Relaxed crystal structures

Ag5Ba2YS6 (C2/m), relaxed in r2SCAN:
{"group": "C2/m", "cell": {"a": 13.945, "b": 4.183, "c": 11.222, "beta": 95.14}, "sites": [["Ag", "2a", 0, 0, 0], ["Ag", "4i", 0.0185, 0, 0.2521], ["Ag", "4i", 0.3558, 0, 0.0421], ["Ba", "4i", 0.2537, 0, 0.7036], ["Y", "2d", 0, 0.5, 0.5], ["S", "4i", 0.1253, 0, 0.4527], ["S", "4i", 0.1586, 0, 0.1007], ["S", "4i", 0.4126, 0, 0.2674]]}

CsAg3S8 (R-3m), relaxed in r2SCAN:
{"group": "R-3m", "cell": {"a": 7.079, "c": 23.532}, "sites": [["Cs", "3a", 0, 0, 0], ["Ag", "9e", 0.5, 0, 0], ["S", "6c", 0, 0, 0.2828], ["S", "18h", 0.1517, -0.1517, 0.5188]]}

AgS (R3m), relaxed in r2SCAN:
{"group": "R3m", "cell": {"a": 7.312, "c": 19.186}, "sites": [["Ag", "9b", 0.1459, 0.8541, 0], ["Ag", "9b", 0.1676, 0.8324, 0.8475], ["S", "3a", 0, 0, 0.1235], ["S", "3a", 0, 0, 0.6664], ["S", "3a", 0, 0, 0.9067], ["S", "9b", 0.184, 0.816, 0.3779]]}

K2Ag6S7 (P3), relaxed in r2SCAN:
{"group": "P3", "cell": {"a": 7.647, "c": 8.014}, "sites": [["K", "1b", "1/3", "2/3", 0.21], ["K", "1c", "2/3", "1/3", 0.3221], ["Ag", "3d", 0.3394, 0.8983, 0.5895], ["Ag", "3d", 0.8385, 0.1088, 0.8101], ["S", "1a", 0, 0, 0.193], ["S", "3d", 0.269, 0.0491, 0.0906], ["S", "3d", 0.6914, 0.016, 0.5429]]}

Ag6S5 (P1), relaxed in r2SCAN:
{"group": "P1", "cell": {"a": 7.453, "b": 7.164, "c": 7.709, "alpha": 98.64, "beta": 52.9, "gamma": 115.63}, "sites": [["Ag", "1a", 0.16, 0.86, 0.99], ["Ag", "1a", 0.2774, 0.2939, 0.934], ["Ag", "1a", 0.7188, 0.7893, 1.0072], ["Ag", "1a", 0.4644, 0.9185, 0.52], ["Ag", "1a", 0.44, 0.4133, 0.5131], ["Ag", "1a", 0.9562, 0.922, 0.5426], ["S", "1a", 0.7442, 0.7687, 0.3801], ["S", "1a", 0.6661, 0.259, 1.0124], ["S", "1a", 0.1654, 0.0601, 0.7148], ["S", "1a", 0.4325, 0.4099, 0.1449], ["S", "1a", 0.4201, 0.9446, 0.1223]]}

AgS2 (Cc), relaxed in r2SCAN:
{"group": "Cc", "cell": {"a": 6.389, "b": 11.123, "c": 8.124, "beta": 115.71}, "sites": [["Ag", "4a", 0.081, 0.4471, 0.134], ["Ag", "4a", 0.094, 0.7901, 0.1815], ["S", "4a", 0.0434, 0.1155, 0.0997], ["S", "4a", 0.2944, 0.1309, -0.0006], ["S", "4a", 0.8384, 0.2635, -0.0001], ["S", "4a", 0.8367, -0.0266, -0.0438]]}

AgS (P32), relaxed in r2SCAN:
{"group": "P3_2", "cell": {"a": 8.163, "c": 4.443}, "sites": [["Ag", "3a", 0.4626, 0.2562, 0.1667], ["Ag", "3a", 0.4979, 0.8644, 0.4958], ["S", "3a", 0.4332, 0.963, -0.005], ["S", "3a", 0.9195, 0.8819, -0.0768]]}

Ag4TeSeS6 (Cm), relaxed in r2SCAN:
{"group": "Cm", "cell": {"a": 7.175, "b": 10.549, "c": 7.862, "beta": 111.69}, "sites": [["Ag", "4b", 0.026, 0.326, 0.163], ["Ag", "4b", 0.5064, 0.3458, 0.648], ["Te", "2a", 0.4692, 0, 0.6004], ["Se", "2a", 0.1592, 0, -0.0802], ["S", "2a", -0.0517, 0, 0.0888], ["S", "4b", 0.7763, 0.1595, -0.0057], ["S", "2a", 0.6506, 0, 0.3957], ["S", "4b", 0.2551, 0.1772, 0.483]]}

Ag4TeSe3S4 (P1), relaxed in r2SCAN:
{"group": "P1", "cell": {"a": 6.829, "b": 6.769, "c": 8.172, "alpha": 75.64, "beta": 115.44, "gamma": 121.43}, "sites": [["Ag", "1a", 0.528, 0.894, 0.134], ["Ag", "1a", 0.8815, 0.5864, 0.1789], ["Ag", "1a", 0.6742, 0.1358, 0.6595], ["Ag", "1a", 0.3229, 0.4516, 0.6779], ["Te", "1a", 0.9619, 0.7995, 0.6396], ["Se", "1a", 0.4332, 0.2756, 1.0035], ["Se", "1a", 0.2113, 0.7797, 0.4922], ["Se", "1a", 0.8677, 0.1134, 0.4421], ["S", "1a", 0.1616, 0.243, 0.1199], ["S", "1a", 0.1245, 0.536, 0.0258], ["S", "1a", 0.8306, 0.9745, 0.9769], ["S", "1a", 0.5848, 0.4692, 0.5198]]}

Ag4TeSeS6 (Cm), relaxed in PBEsol:
{"group": "Cm", "cell": {"a": 7.104, "b": 10.365, "c": 7.503, "beta": 112.14}, "sites": [["Ag", "4b", 0.026, 0.3298, 0.163], ["Ag", "4b", 0.5073, 0.346, 0.6536], ["Te", "2a", 0.465, 0, 0.6206], ["Se", "2a", 0.1679, 0, 0.9359], ["S", "2a", 0.9441, 0, 0.1047], ["S", "4b", 0.772, 0.1634, 0.9907], ["S", "2a", 0.6568, 0, 0.4103], ["S", "4b", 0.249, 0.1815, 0.4827]]}

Ag4TeSeS6 (Cm), relaxed in PBEsol:
{"group": "Cm", "cell": {"a": 7.008, "b": 10.59, "c": 7.142, "beta": 68.36}, "sites": [["Ag", "4b", 0.018, 0.1769, 0.16], ["Ag", "4b", 0.0581, 0.3469, 0.6631], ["Te", "2a", 0.0799, 0, 0.6363], ["Se", "2a", 0.2745, 0, -0.094], ["S", "2a", -0.4347, 0, 0.1277], ["S", "4b", 0.7053, 0.1517, -0.0512], ["S", "2a", 0.8788, 0, 0.381], ["S", "4b", 0.311, 0.1791, 0.4792]]}

Ag4TeSe3S4 (P1), relaxed in PBEsol:
{"group": "P1", "cell": {"a": 6.757, "b": 6.617, "c": 7.88, "alpha": 78.54, "beta": 116.43, "gamma": 120.54}, "sites": [["Ag", "1a", 0.528, 0.894, 0.134], ["Ag", "1a", 0.8609, 0.5701, 0.1822], ["Ag", "1a", 0.5979, 0.1104, 0.5882], ["Ag", "1a", 0.3018, 0.4514, 0.6668], ["Te", "1a", 0.9411, 0.7904, 0.646], ["Se", "1a", 0.4107, 0.2488, 0.9879], ["Se", "1a", 0.0929, 0.5255, 0.0093], ["Se", "1a", 0.7613, 0.9084, 0.9332], ["S", "1a", 0.141, 0.206, 0.1088], ["S", "1a", 0.1681, 0.7481, 0.4988], ["S", "1a", 0.8592, 0.0926, 0.4489], ["S", "1a", 0.545, 0.4617, 0.4955]]}

Ag4TeSeS6 (Pm), relaxed in PBEsol:
{"group": "Pm", "cell": {"a": 7.146, "b": 10.394, "c": 4.055, "beta": 57.59}, "sites": [["Ag", "2c", 0.863, 0.3309, 0.326], ["Ag", "2c", 0.3641, 0.1574, 0.3329], ["Te", "1b", 0.3512, 0.5, 0.2681], ["Se", "1a", 0.2205, 0, 0.9037], ["S", "1a", 0.8348, 0, 0.2204], ["S", "2c", 0.779, 0.1629, 0.9881], ["S", "1b", 0.7575, 0.5, 0.8259], ["S", "2c", 0.2831, 0.319, 0.9745]]}

Ag6HgS7 (R3), relaxed in r2SCAN:
{"group": "R3", "cell": {"a": 11.316, "c": 8.404}, "sites": [["Ag", "9b", 0.2447, 0.349, 0.228], ["Ag", "9b", 0.7074, 0.7365, 0.7017], ["Hg", "3a", 0, 0, 0.8892], ["S", "3a", 0, 0, 0.4087], ["S", "9b", 0.1953, 0.1075, 0.3103], ["S", "9b", 0.8916, 0.7471, 0.8628]]}
